Relaxed structures from a DFT study of an O vacancy holding one H in amorphous Ga-Zn oxide (Ga:Zn = 5:1)

They can include metastable forms and reference structures, such as a clean host or a free molecule. Learned potentials proposed many of the starting structures, and made any amorphous part.

A periodic cell (Ga60HO101Zn12, charge -1), relaxed in HSE06:
174
Lattice="12.8622 0 0 0 12.8622 0 0 0 12.8622" pbc="T T T"
Ga 4.269 1.617 0.01
O 2.498 2.261 0.03
O 12.284 6.565 0.085
O 9.614 8.299 0.115
O 10.505 1.119 0.272
O 6.711 8.305 0.441
O 7.762 1.164 0.528
O 8.056 5.552 0.535
O 2.22 5.858 0.477
Ga 2.528 9.881 0.502
O 5.01 5.965 0.642
O 1.071 8.762 0.83
Ga 8.221 7.302 0.903
O 3.85 8.672 1.021
Ga 9.853 9.956 0.981
O 5.704 11.063 1.036
O 0.407 0.349 1.159
O 2.805 11.493 1.293
O 0.477 3.949 1.355
O 10.567 4.669 1.367
Ga 12.249 5.453 1.613
Ga 11.533 0.671 1.719
Ga 3.599 5.579 1.69
O 4.415 1.049 1.801
Ga 6.651 9.668 1.756
O 8.326 10.456 1.873
Ga 7.498 1.772 2.217
Zn 4.512 11.993 2.249
Zn 12.72 8.47 2.313
O 10.957 9.339 2.323
O 3.317 3.846 2.401
Ga 1.598 12.443 2.364
O 10.744 12.099 2.458
O 6.18 3.026 2.569
Ga 1.516 3.249 2.667
O 8.449 7.743 2.66
Ga 10.321 3.494 2.763
Ga 4.489 2.488 2.918
O 8.557 3.152 2.929
O 0.553 10.998 2.894
O 11.373 2.002 3.029
O 12.719 6.606 2.964
Zn 4.052 8.329 2.989
O 1.774 1.532 3.184
O 3.265 6.526 3.21
O 5.926 8.782 3.191
Zn 8.956 11.801 3.174
O 7.63 0.328 3.343
O 5.967 5.837 3.309
Ga 7.186 4.358 3.59
Ga 11.673 10.875 3.591
Ga 9.589 8.73 3.83
Ga 7.015 7.366 3.996
O 2.564 12.092 4.006
O 5.283 11.731 4.089
O 1.125 4.283 4.204
O 3.192 9.541 4.215
O 10.819 4.407 4.292
O 12.774 9.155 4.273
O 8.177 5.684 4.447
Ga 1.503 10.225 4.361
O 9.984 10.503 4.368
Ga 2.16 5.811 4.489
Ga 2.704 0.897 4.679
O 4.224 1.933 4.702
O 10.608 7.431 4.713
Ga 6.711 12.578 4.821
Zn 11.294 1.26 4.894
Ga 5.116 5.542 4.968
Ga 12.466 7.41 4.96
O 8.107 8.52 5.027
O 12.098 12.304 5.003
O 6.054 3.959 5.091
Ga 9.833 5.81 5.085
Ga 12.409 4.21 5.22
Ga 4.377 10.566 5.186
O 1.462 7.241 5.303
O 9.64 0.666 5.671
O 3.454 5.165 5.689
O 5.694 7.093 5.654
O 7.785 11.413 5.739
Zn 9.868 11.63 6.045
O 6.544 1.018 6.14
Ga 5.5 2.555 6.065
O 12.392 2.597 6.066
O 12.336 5.773 6.09
O 1.701 0.876 6.189
Ga 7.335 9.69 6.17
O 1.263 10.62 6.218
O 5.52 9.579 6.261
Ga 0.494 12.321 6.32
O 3.79 11.482 6.716
Ga 8.352 1.304 6.789
O 8.042 3.075 6.864
O 9.94 5.579 6.931
O 3.068 8.598 7.012
Ga 1.481 7.641 7.144
Ga 4.817 7.923 7.076
O 12.48 8.031 7.059
Ga 0.981 2.271 7.163
O 10.599 10.276 7.177
O 4.701 3.268 7.561
Ga 3.396 4.928 7.562
Zn 12.437 10.041 7.642
Ga 11.411 6.583 7.68
Ga 2.55 10.27 7.657
O 1.998 3.668 7.848
Ga 9.086 4.191 7.751
O 7.84 9.158 7.87
O 12.745 12.069 7.993
O 4.7 6.17 8.137
O 2.004 6.256 8.21
Ga 4.881 11.732 8.222
O 8.834 0.466 8.372
Ga 9.582 9.4 8.353
O 1.153 9.403 8.709
O 4.48 0.509 8.823
O 0.963 1.505 8.809
O 10.202 3.17 8.802
O 10.082 7.653 8.752
O 6.532 11.231 8.77
O 5.108 8.577 8.858
O 8.155 5.221 9.005
Ga 4.813 2.272 9.124
O 12.168 5.811 9.188
O 3.511 10.807 9.193
Ga 6.673 9.45 9.407
Ga 9.839 1.514 9.498
Ga 1.735 3.05 9.668
Zn 8.033 12.081 9.702
Ga 0.11 12.851 9.68
Ga 1.06 6.068 9.769
Ga 5.372 6.849 9.804
Ga 8.777 6.813 9.769
O 9.437 10.498 9.845
O 6.497 2.506 9.851
Zn 11.519 4.14 9.898
H 0.002 3.195 10.004
Ga 7.045 4.24 10.06
O 7.227 7.734 10.107
O 3.376 2.426 10.239
O 11.377 0.88 10.299
Zn 3.28 0.276 10.385
Ga 0.728 9.462 10.545
Ga 3.946 9.47 10.462
O 12.55 11.102 10.465
O 1.735 4.647 10.708
O 5.797 5.33 10.749
O 1.156 7.539 10.889
O 1.489 0.142 11.018
O 8.752 1.204 10.975
O 5.584 10.108 11.041
Ga 10.877 10.567 10.978
O 4.307 7.701 11.135
O 9.819 6.205 11.238
O 11.728 8.899 11.194
O 2.381 9.862 11.49
O 10.809 3.647 11.649
O 7.995 3.786 11.626
O 7.603 11.937 11.644
Ga 7.221 2.071 11.746
O 4.659 0.109 11.847
Ga 11.64 2.016 11.886
Ga 10.958 7.46 11.987
Ga 5.887 11.576 12.136
Ga 0.985 1.236 12.435
Ga 9.043 0.032 12.471
O 5.654 2.786 12.539
Ga 9.477 4.682 12.46
Zn 1.771 4.094 12.57
O 10.17 11.258 12.555
Zn 6.263 4.727 12.713
Ga 1.196 7.217 12.7
Ga 5.015 7.691 12.837

A periodic cell (Ga60HO101Zn12, charge +1), relaxed in r2SCAN:
174
Lattice="12.8622 0 0 0 12.8622 0 0 0 12.8622" pbc="T T T"
Ga 4.326 1.496 0.068
O 12.268 6.519 0.092
O 9.629 8.272 0.098
O 2.312 5.609 0.236
O 10.519 1.129 0.286
O 7.764 1.131 0.532
O 8.035 5.556 0.53
O 6.725 8.296 0.456
Ga 2.557 9.805 0.515
O 5.022 5.903 0.634
H 0.201 3.581 0.736
O 1.139 8.612 0.801
Ga 8.229 7.301 0.919
O 3.897 8.635 1.033
Ga 9.87 9.939 0.986
O 0.465 0.401 1.123
O 5.723 11.034 1.084
O 2.821 11.439 1.299
O 10.501 4.679 1.374
O 0.326 4.005 1.601
Ga 3.577 5.513 1.644
Ga 11.568 0.65 1.714
Ga 12.062 5.609 1.716
Ga 6.673 9.64 1.801
O 4.404 0.985 1.858
O 8.347 10.449 1.883
Ga 7.479 1.744 2.218
Zn 12.788 8.571 2.3
O 10.975 9.321 2.325
Zn 4.509 11.92 2.294
Ga 1.601 12.408 2.346
O 3.315 3.808 2.427
O 6.156 3.023 2.511
O 10.76 12.1 2.467
O 8.448 7.749 2.675
Ga 1.56 3.232 2.774
Ga 10.296 3.456 2.763
O 0.552 10.941 2.819
O 8.536 3.128 2.934
O 11.389 1.999 3.01
Ga 4.496 2.449 2.96
O 12.709 6.69 3
Zn 4.05 8.297 3.002
O 3.128 6.548 3.072
O 1.76 1.503 3.227
O 5.917 8.776 3.235
Zn 8.959 11.815 3.181
O 5.913 5.835 3.316
O 7.601 0.309 3.353
Ga 7.156 4.351 3.547
Ga 11.682 10.866 3.604
Ga 9.582 8.747 3.845
Ga 7.002 7.365 4.022
O 2.49 12.064 4.048
O 5.245 11.73 4.131
O 1.131 4.317 4.224
O 10.828 4.489 4.199
O 3.2 9.523 4.241
O 12.768 9.198 4.31
O 8.14 5.68 4.42
Ga 1.515 10.243 4.378
O 9.978 10.516 4.372
Ga 2.188 5.844 4.481
Ga 2.689 0.867 4.736
O 4.218 1.899 4.741
O 10.602 7.459 4.742
Ga 6.695 12.563 4.844
Zn 11.269 1.231 4.85
Ga 12.473 7.438 4.947
Ga 5.172 5.518 5.018
Ga 9.798 5.837 5.046
O 12.12 12.299 4.984
O 6.064 3.908 5.072
O 8.113 8.509 5.061
Ga 12.377 4.252 5.181
Ga 4.373 10.546 5.235
O 1.482 7.273 5.298
O 9.623 0.645 5.634
O 3.481 5.195 5.675
O 5.721 7.092 5.684
O 7.786 11.412 5.76
O 12.301 2.613 5.976
Ga 5.513 2.535 6.1
O 12.334 5.805 6.069
Zn 9.857 11.624 6.051
O 6.52 0.974 6.206
Ga 7.336 9.69 6.189
O 1.679 0.89 6.262
O 5.52 9.577 6.309
O 1.264 10.621 6.26
Ga 0.482 12.316 6.33
Ga 8.356 1.277 6.788
O 3.789 11.521 6.764
O 8.04 3.051 6.866
O 9.909 5.578 6.888
Ga 0.855 2.317 7.096
Ga 1.504 7.629 7.142
Ga 4.817 7.928 7.1
O 12.508 8.047 7.089
O 3.07 8.627 7.062
O 10.635 10.298 7.18
Ga 3.446 4.913 7.546
O 4.728 3.285 7.589
Ga 11.365 6.617 7.607
O 2.012 3.647 7.691
Ga 9.089 4.181 7.728
Zn 12.462 10.034 7.656
Ga 2.553 10.308 7.71
O 7.836 9.241 7.922
O 12.787 12.124 8.035
O 4.722 6.19 8.142
O 2.018 6.222 8.214
Ga 4.872 11.892 8.246
O 8.884 0.462 8.369
Ga 9.601 9.448 8.371
O 10.069 7.674 8.727
O 1.169 9.444 8.758
O 6.493 11.338 8.825
O 0.588 1.829 8.86
O 10.204 3.229 8.875
O 5.072 8.619 8.899
O 4.284 0.613 8.959
O 8.166 5.219 8.999
O 12.101 5.771 9.084
Ga 4.805 2.341 9.21
O 3.518 10.904 9.284
Ga 6.65 9.509 9.425
Ga 9.843 1.54 9.504
Ga 1.784 3.069 9.481
Ga 0.083 0.037 9.699
Ga 0.964 6.037 9.698
Ga 8.759 6.835 9.736
Zn 8.066 12.106 9.726
Ga 5.404 6.838 9.818
O 6.53 2.475 9.852
O 9.481 10.545 9.863
Ga 7.07 4.224 10.06
Zn 11.166 4.482 10.058
O 7.208 7.735 10.1
O 3.458 3.105 10.224
O 11.357 0.878 10.352
Ga 3.969 9.409 10.46
Zn 3.286 12.599 10.491
O 1.171 4.426 10.595
Ga 0.737 9.449 10.582
O 12.613 11.158 10.552
O 5.803 5.294 10.76
O 1.535 0.343 10.903
O 1.147 7.454 10.871
O 8.759 1.164 10.978
Ga 10.922 10.605 10.994
O 5.603 10.062 11.066
O 9.885 6.145 11.172
O 4.303 7.64 11.157
O 11.758 8.906 11.18
O 2.406 9.855 11.492
O 8.016 3.756 11.642
Ga 7.236 2.032 11.742
O 10.852 3.653 11.712
O 7.639 11.88 11.67
Ga 11.632 1.992 11.896
Zn 2.668 4.071 11.902
O 4.649 12.853 11.884
Ga 10.977 7.461 11.967
Ga 5.94 11.501 12.186
Ga 1.048 1.341 12.409
Ga 9.06 -0.001 12.495
O 5.641 2.724 12.508
Ga 9.455 4.672 12.509
O 10.214 11.26 12.586
Zn 6.284 4.677 12.723
Ga 1.225 7.044 12.669
O 2.616 2.291 12.815
Ga 5.048 7.647 12.849

A periodic cell (Ga60HO101Zn12, charge +1), relaxed in HSE06:
174
Lattice="12.8622 0 0 0 12.8622 0 0 0 12.8622" pbc="T T T"
Ga 4.33 1.497 0.062
O 12.262 6.525 0.091
O 9.633 8.274 0.105
O 2.309 5.615 0.23
O 10.535 1.111 0.278
O 7.787 1.152 0.545
O 8.049 5.567 0.52
O 6.728 8.291 0.457
Ga 2.557 9.794 0.513
O 5.02 5.906 0.642
H 0.172 3.546 0.763
O 1.145 8.603 0.801
Ga 8.234 7.306 0.92
O 3.901 8.637 1.033
Ga 9.866 9.939 0.989
O 0.468 0.399 1.134
O 5.735 11.032 1.078
O 2.817 11.421 1.306
O 10.505 4.669 1.374
O 0.327 4.004 1.601
Ga 3.567 5.516 1.635
Ga 11.569 0.648 1.716
Ga 12.059 5.605 1.705
O 4.398 0.989 1.85
Ga 6.672 9.634 1.797
O 8.345 10.433 1.89
Ga 7.487 1.744 2.233
Zn 12.783 8.574 2.296
O 10.973 9.329 2.324
Zn 4.517 11.923 2.283
Ga 1.596 12.387 2.342
O 3.314 3.81 2.414
O 10.767 12.099 2.47
O 6.16 3.006 2.551
O 8.456 7.741 2.675
Ga 1.563 3.245 2.777
Ga 10.293 3.461 2.77
O 0.55 10.929 2.825
O 8.535 3.134 2.94
O 11.369 1.994 3.006
Ga 4.488 2.448 2.951
O 12.689 6.691 2.987
Zn 4.048 8.302 3.007
O 3.133 6.543 3.068
O 1.759 1.521 3.221
O 5.923 8.761 3.224
Zn 8.964 11.804 3.175
O 5.927 5.827 3.344
O 7.607 0.302 3.355
Ga 7.16 4.341 3.578
Ga 11.682 10.866 3.605
Ga 9.583 8.744 3.844
Ga 7.013 7.358 4.017
O 2.47 12.076 4.044
O 5.236 11.739 4.141
O 1.136 4.33 4.222
O 10.832 4.488 4.203
O 3.198 9.537 4.244
O 12.774 9.191 4.309
O 8.151 5.677 4.428
Ga 1.511 10.242 4.383
O 9.985 10.508 4.371
Ga 2.21 5.84 4.481
Ga 2.673 0.879 4.721
O 4.205 1.905 4.732
O 10.602 7.459 4.74
Ga 6.697 12.561 4.841
Zn 11.271 1.228 4.857
Ga 12.473 7.428 4.925
Ga 5.197 5.519 5.047
O 12.132 12.297 4.984
O 6.076 3.909 5.103
Ga 9.806 5.838 5.053
O 8.109 8.511 5.051
Ga 12.383 4.259 5.178
Ga 4.369 10.553 5.242
O 1.478 7.256 5.289
O 9.629 0.638 5.65
O 3.497 5.201 5.677
O 5.731 7.092 5.708
O 7.777 11.399 5.748
O 12.316 2.624 5.972
Ga 5.494 2.523 6.089
O 12.324 5.812 6.058
Zn 9.849 11.611 6.05
O 6.53 0.985 6.187
Ga 7.326 9.681 6.182
O 1.675 0.894 6.251
O 5.513 9.571 6.301
O 1.267 10.623 6.26
Ga 0.49 12.315 6.33
Ga 8.36 1.283 6.786
O 3.786 11.503 6.78
O 8.073 3.054 6.858
O 9.916 5.583 6.892
Ga 0.86 2.316 7.094
Ga 1.501 7.611 7.123
Ga 4.809 7.927 7.105
O 12.518 8.043 7.095
O 3.059 8.615 7.068
O 10.633 10.306 7.203
Ga 3.447 4.91 7.544
O 4.721 3.268 7.584
Ga 11.368 6.624 7.607
Zn 12.465 10.034 7.648
O 2.016 3.647 7.68
Ga 9.098 4.187 7.73
Ga 2.548 10.295 7.717
O 7.834 9.247 7.914
O 12.8 12.134 8.033
O 2.01 6.215 8.205
O 4.711 6.187 8.153
Ga 4.861 11.879 8.261
O 8.868 0.482 8.38
Ga 9.593 9.448 8.374
O 10.061 7.677 8.724
O 1.162 9.463 8.768
O 6.484 11.324 8.818
O 0.604 1.831 8.855
O 10.206 3.232 8.874
O 5.064 8.615 8.899
O 4.298 0.606 8.969
O 8.171 5.212 9.004
O 12.1 5.781 9.084
Ga 4.806 2.337 9.208
O 3.514 10.896 9.292
Ga 6.643 9.501 9.411
Ga 9.841 1.549 9.505
Ga 1.791 3.078 9.466
Ga 0.077 0.038 9.698
Ga 0.961 6.045 9.691
Ga 8.758 6.832 9.729
Zn 8.056 12.103 9.712
Ga 5.404 6.839 9.819
O 6.522 2.486 9.863
O 9.473 10.539 9.867
Zn 11.173 4.475 10.05
Ga 7.072 4.226 10.063
O 7.207 7.732 10.078
O 3.456 3.1 10.211
O 11.365 0.902 10.34
Ga 3.973 9.41 10.468
Zn 3.279 12.603 10.492
O 1.174 4.43 10.575
Ga 0.732 9.46 10.583
O 12.595 11.161 10.552
O 5.813 5.301 10.76
O 1.522 0.333 10.905
O 1.138 7.453 10.868
O 8.775 1.192 10.99
Ga 10.911 10.603 10.999
O 5.608 10.067 11.06
O 9.882 6.159 11.171
O 4.319 7.648 11.161
O 11.756 8.912 11.188
O 2.404 9.843 11.495
O 8.016 3.767 11.644
O 10.857 3.662 11.715
O 7.619 11.933 11.658
Ga 7.248 2.043 11.754
Ga 11.628 1.997 11.895
Zn 2.643 4.064 11.898
O 4.637 12.845 11.893
Ga 10.974 7.467 11.966
Ga 5.938 11.503 12.18
Ga 1.051 1.33 12.413
Ga 9.059 0.013 12.49
O 5.652 2.717 12.519
Ga 9.459 4.679 12.502
O 10.186 11.255 12.581
Zn 6.289 4.69 12.718
Ga 1.216 7.044 12.662
O 2.62 2.282 12.796
Ga 5.051 7.646 12.856

A periodic cell (Ga60HO101Zn12, charge +1), relaxed in r2SCAN:
174
Lattice="12.8622 0 0 0 12.8622 0 0 0 12.8622" pbc="T T T"
Ga 4.338 1.569 0.001
O 12.307 6.514 0.042
O 9.629 8.264 0.073
O 10.527 1.162 0.271
O 2.3 5.801 0.375
O 6.726 8.306 0.446
O 7.784 1.127 0.523
O 8.062 5.543 0.507
Ga 2.558 9.865 0.53
O 5.048 5.943 0.648
O 1.087 8.732 0.786
Ga 8.223 7.293 0.9
O 3.862 8.642 1.04
Ga 9.857 9.931 0.966
O 0.447 0.365 1.128
O 5.71 11.033 1.061
O 2.821 11.489 1.321
O 0.489 3.939 1.382
O 10.566 4.657 1.352
Ga 12.25 5.449 1.609
Ga 11.568 0.686 1.712
Ga 3.644 5.564 1.703
O 4.434 1.028 1.798
Ga 6.675 9.652 1.787
O 8.345 10.463 1.865
Ga 7.473 1.759 2.199
Zn 12.75 8.527 2.283
O 10.969 9.337 2.308
Zn 4.532 11.978 2.258
O 3.298 3.825 2.388
Ga 1.607 12.45 2.39
O 6.156 3.037 2.51
O 10.753 12.138 2.466
Ga 1.495 3.232 2.73
O 8.449 7.759 2.651
Ga 10.31 3.468 2.752
Ga 4.479 2.468 2.93
O 8.544 3.144 2.897
O 12.724 6.631 2.934
O 0.554 10.982 2.857
O 11.427 2.027 3.021
Zn 4.05 8.325 3.015
O 1.78 1.51 3.218
O 3.214 6.539 3.173
O 5.922 8.79 3.224
Zn 8.959 11.826 3.168
O 7.6 0.322 3.333
O 5.923 5.848 3.297
Ga 7.161 4.36 3.533
Ga 11.678 10.889 3.579
Ga 9.591 8.751 3.826
Ga 7.008 7.372 4.001
O 5.245 11.735 4.098
O 2.488 12.088 4.101
O 1.126 4.278 4.243
O 10.81 4.457 4.227
O 3.184 9.532 4.246
O 12.784 9.156 4.272
O 8.143 5.69 4.408
Ga 1.499 10.244 4.382
O 9.988 10.52 4.356
Ga 2.199 5.789 4.503
O 4.226 1.921 4.721
O 10.619 7.455 4.709
Ga 2.689 0.904 4.758
Ga 12.495 7.375 4.843
Ga 6.696 12.56 4.815
Zn 11.279 1.248 4.861
Ga 5.151 5.536 4.992
Ga 9.804 5.843 5.024
O 8.121 8.509 5.043
O 12.113 12.314 4.996
O 6.063 3.937 5.052
Ga 12.367 4.235 5.193
Ga 4.363 10.568 5.211
O 1.486 7.237 5.284
O 9.623 0.656 5.618
O 3.487 5.162 5.708
O 5.707 7.101 5.674
O 7.792 11.41 5.729
O 12.299 2.627 6.045
O 12.337 5.811 6.05
Zn 9.876 11.633 6.032
Ga 5.546 2.547 6.07
O 6.512 0.96 6.181
Ga 7.335 9.691 6.169
O 1.675 0.937 6.288
O 5.515 9.594 6.294
O 1.244 10.624 6.261
Ga 0.494 12.34 6.326
O 3.777 11.514 6.748
Ga 8.341 1.263 6.765
O 7.989 3.039 6.812
O 9.915 5.574 6.868
Ga 1.51 7.591 7.116
Ga 4.819 7.935 7.096
O 3.058 8.61 7.074
Ga 0.859 2.356 7.166
O 12.541 8.035 7.155
O 10.649 10.3 7.158
O 4.772 3.276 7.574
Ga 3.497 4.871 7.577
Ga 11.38 6.614 7.59
Zn 12.474 10.031 7.635
Ga 9.03 4.188 7.656
Ga 2.55 10.305 7.705
O 2.056 3.635 7.817
O 7.848 9.216 7.893
O 12.779 12.154 8.025
O 2.019 6.207 8.238
O 4.73 6.182 8.16
Ga 4.905 11.85 8.203
O 8.866 0.446 8.342
Ga 9.611 9.447 8.341
O 10.088 7.673 8.709
O 10.117 3.217 8.825
O 1.17 9.514 8.779
O 6.527 11.316 8.797
O 4.362 0.582 8.902
O 0.592 1.863 8.933
O 5.093 8.611 8.887
O 8.188 5.236 8.977
O 12.102 5.718 9.079
Ga 4.881 2.307 9.178
O 3.547 10.893 9.265
Ga 6.669 9.506 9.412
Ga 9.829 1.52 9.472
Ga 1.941 2.913 9.578
Ga 0.082 0.034 9.693
Ga 0.932 6.098 9.679
Ga 8.758 6.863 9.712
Zn 8.072 12.098 9.728
O 6.596 2.487 9.841
Ga 5.414 6.841 9.827
O 9.483 10.531 9.845
Zn 10.895 4.561 9.974
Ga 7.13 4.232 10.075
O 7.226 7.761 10.108
O 11.342 0.871 10.316
O 3.566 2.963 10.262
Zn 3.347 12.62 10.441
Ga 3.979 9.421 10.455
Ga 0.745 9.51 10.587
O 12.6 11.186 10.579
O 1.117 4.377 10.723
O 5.894 5.329 10.779
O 1.576 0.302 10.862
O 1.171 7.471 10.86
O 8.77 1.13 10.96
H 0.195 4.143 10.954
Ga 10.913 10.599 10.986
O 9.903 6.138 11.136
O 5.609 10.081 11.053
O 4.312 7.657 11.151
O 11.77 8.909 11.17
O 2.419 9.87 11.501
O 8.139 3.729 11.607
Ga 7.281 2.042 11.736
O 10.999 3.709 11.666
O 7.66 11.857 11.672
O 4.684 0.035 11.854
Ga 11.653 1.981 11.863
Ga 10.992 7.458 11.96
Ga 5.949 11.521 12.171
Ga 1.024 1.229 12.396
O 5.708 2.757 12.508
Ga 9.519 4.654 12.535
Ga 9.075 12.855 12.493
O 10.224 11.261 12.582
Zn 1.889 4.005 12.732
Zn 6.273 4.697 12.715
Ga 1.227 7.172 12.681
O 2.562 2.213 12.829
Ga 5.037 7.675 12.851

A periodic cell (Ga60HO101Zn12, charge +1), relaxed in HSE06:
174
Lattice="12.8622 0 0 0 12.8622 0 0 0 12.8622" pbc="T T T"
O 12.299 6.52 0.037
O 9.633 8.267 0.079
O 10.543 1.148 0.263
O 2.294 5.797 0.357
O 6.728 8.303 0.449
O 7.807 1.151 0.536
O 8.072 5.555 0.497
Ga 2.562 9.856 0.529
O 5.044 5.945 0.66
O 1.097 8.721 0.78
Ga 8.229 7.299 0.901
O 3.869 8.646 1.043
Ga 9.851 9.932 0.968
O 0.451 0.363 1.136
O 5.721 11.034 1.057
O 2.816 11.472 1.331
O 0.491 3.949 1.385
O 10.565 4.648 1.352
Ga 12.241 5.447 1.592
Ga 11.57 0.686 1.712
Ga 3.623 5.564 1.688
O 4.427 1.033 1.793
Ga 6.671 9.647 1.785
O 8.342 10.445 1.875
Ga 7.482 1.759 2.215
Zn 12.747 8.543 2.268
O 10.967 9.348 2.305
Zn 4.537 11.98 2.251
O 3.296 3.826 2.379
Ga 1.603 12.435 2.389
O 6.161 3.021 2.548
O 10.757 12.139 2.467
Ga 1.498 3.242 2.728
O 8.459 7.75 2.652
Ga 10.307 3.472 2.76
Ga 4.474 2.469 2.922
O 8.545 3.149 2.907
O 12.703 6.636 2.909
O 0.551 10.974 2.868
O 11.406 2.021 3.019
Zn 4.05 8.324 3.023
O 1.774 1.524 3.212
O 3.21 6.535 3.159
O 5.929 8.773 3.215
Zn 8.962 11.816 3.161
O 7.606 0.315 3.336
O 5.937 5.84 3.332
Ga 7.168 4.35 3.564
Ga 11.676 10.896 3.578
Ga 9.593 8.748 3.825
Ga 7.023 7.365 3.993
O 5.238 11.743 4.11
O 2.476 12.098 4.095
O 1.131 4.29 4.237
O 10.821 4.46 4.228
O 3.184 9.543 4.249
O 12.796 9.137 4.265
O 8.157 5.686 4.415
Ga 1.494 10.237 4.388
O 9.996 10.513 4.355
Ga 2.23 5.778 4.502
Ga 2.672 0.914 4.743
O 4.21 1.929 4.711
O 10.621 7.454 4.702
Ga 12.498 7.347 4.784
Ga 6.7 12.556 4.815
Zn 11.279 1.244 4.868
Ga 5.189 5.534 5.032
Ga 9.815 5.844 5.031
O 8.119 8.51 5.033
O 12.123 12.313 4.995
O 6.081 3.932 5.084
Ga 12.377 4.242 5.192
Ga 4.359 10.574 5.219
O 1.48 7.209 5.271
O 9.629 0.645 5.635
O 3.509 5.164 5.71
O 5.721 7.1 5.708
O 7.784 11.395 5.72
O 12.314 2.639 6.043
O 12.323 5.826 6.031
Zn 9.868 11.618 6.033
Ga 5.52 2.53 6.057
O 6.523 0.97 6.164
Ga 7.324 9.679 6.163
O 1.669 0.939 6.276
O 5.506 9.587 6.288
O 1.245 10.624 6.26
Ga 0.499 12.337 6.327
Ga 8.346 1.271 6.763
O 8.03 3.044 6.802
O 3.774 11.494 6.766
O 9.924 5.58 6.873
Ga 1.506 7.563 7.092
Ga 4.808 7.934 7.103
O 3.043 8.595 7.081
Ga 0.864 2.349 7.166
O 12.561 8.027 7.204
O 10.648 10.305 7.182
O 4.767 3.258 7.568
Ga 3.501 4.864 7.577
Ga 11.384 6.622 7.591
Zn 12.479 10.027 7.634
Ga 9.042 4.194 7.659
Ga 2.545 10.291 7.713
O 2.06 3.632 7.806
O 7.846 9.219 7.886
O 12.786 12.169 8.023
O 2.013 6.193 8.229
O 4.718 6.175 8.174
Ga 4.894 11.835 8.219
Ga 9.603 9.446 8.345
O 8.85 0.469 8.354
O 10.078 7.674 8.707
O 10.12 3.224 8.83
O 1.168 9.553 8.798
O 6.519 11.3 8.79
O 4.375 0.573 8.912
O 0.611 1.863 8.931
O 5.084 8.606 8.889
O 8.19 5.231 8.979
O 12.1 5.721 9.076
Ga 4.885 2.3 9.176
O 3.548 10.884 9.273
Ga 6.661 9.496 9.399
Ga 9.826 1.532 9.475
Ga 1.945 2.928 9.566
Ga 0.075 0.037 9.693
Ga 0.927 6.109 9.668
Ga 8.754 6.86 9.703
Zn 8.061 12.098 9.715
Ga 5.41 6.84 9.83
O 9.475 10.524 9.849
O 6.589 2.497 9.852
Zn 10.894 4.566 9.977
Ga 7.13 4.233 10.079
O 7.222 7.756 10.088
O 3.566 2.959 10.245
O 11.349 0.899 10.305
Zn 3.34 12.625 10.442
Ga 3.983 9.423 10.464
Ga 0.74 9.532 10.593
O 12.578 11.193 10.583
O 1.113 4.378 10.705
O 5.9 5.333 10.778
O 1.563 0.286 10.866
H 0.198 4.136 10.932
O 1.159 7.471 10.854
O 8.786 1.162 10.973
O 5.615 10.085 11.048
Ga 10.899 10.598 10.992
O 9.899 6.152 11.133
O 4.326 7.665 11.159
O 11.768 8.918 11.18
O 2.418 9.86 11.505
O 8.133 3.743 11.61
Ga 7.291 2.053 11.749
O 10.997 3.719 11.671
O 7.638 11.914 11.659
O 4.67 0.028 11.865
Ga 11.651 1.99 11.861
Ga 10.987 7.465 11.957
Ga 5.945 11.524 12.166
Ga 1.03 1.218 12.398
Ga 9.075 0.011 12.488
O 5.715 2.75 12.518
Ga 9.518 4.66 12.532
O 10.191 11.258 12.577
Zn 1.871 3.998 12.719
Zn 6.271 4.707 12.711
Ga 1.218 7.168 12.668
O 2.565 2.21 12.811
Ga 4.338 1.568 12.86
Ga 5.039 7.673 12.86
